FrK2I2Br (Cm)

FrK2I2Br was derived from FrRb2Br3 (P-3m1; itself a constructed crystal) by replacing 66.7% of the Br by I in an ordered pattern, then replacing Rb by K.

Method
r2SCAN: meta-GGA DFT (our DFT code), gave the structure
HSE06: hybrid DFT (our DFT code), at the r2SCAN geometry
PBEsol: plane-wave DFT (our DFT code), relaxed for itself

Computing times, on virtual CPUs of a shared AMD EPYC server
Method | k-points | One run
r2SCAN (our DFT code) | 5×3×5 | 2.2 min on 2 CPUs
PBEsol (our DFT code) | 5×3×5 | 1.7 min on 2 CPUs
r2SCAN+SOC (our DFT code) | 5×3×5 | 3.6 min on 6 CPUs
mTASK (VASP) | 5×3×5 | not given
r2SCAN0 (VASP) | 3×2×3 | not given
HSE06 (our DFT code) | 3×2×3 | 2 min on 4 CPUs
One run is the wall time to compute the 12-atom cell from scratch, at fixed geometry with those k-points, plus any analysis of its bands, orbitals and charges, which differs between methods.

Spin-orbit coupling is left out of the properties listed below, though the crystal holds I. The formation energy's elemental references include the Br2 molecule and the I2 molecule.

Structure
The crystal is monoclinic (Cm). Its primitive cell in extended XYZ format, in Å:
12
Lattice="-5.0635 0 0 0 8.7782 -0.0009 2.5317 -4.3877 -12.648" pbc="T T T"
I -2.532 4.41 -6.319
I -2.532 7.354 -2.35
I 0 2.885 -2.595
I -2.532 1.447 -10.185
Br 0 -0.03 -6.399
Br 0 -2.9 -10.09
K -2.532 -1.473 -8.263
K 0 2.938 -8.249
K 0 5.985 -4.406
K -2.532 1.326 -4.57
Fr -2.532 -4.234 -12.461
Fr -2.532 4.246 -0.005

Properties
Property | Method and value
Band gap (eV) | r2SCAN gives 4.20, HSE06 gives 4.61, PBEsol gives 3.62
Formation energy (eV/atom) | r2SCAN gives −1.887, PBEsol gives −1.680
Volume per atom (Å³) | r2SCAN gives 46.85, PBEsol gives 44.95
Bulk modulus (GPa) | PBEsol gives 12
Harmonic-mean electron mass (m_e) | r2SCAN gives 0.365, PBEsol gives 0.330

In r2SCAN the gap is direct; the valence edge is mainly I p. mTASK in the program VASP disagrees on the band gap, giving 7.78 eV.

Stability
At 0 K, r2SCAN finds a vibration that is very soft or unstable.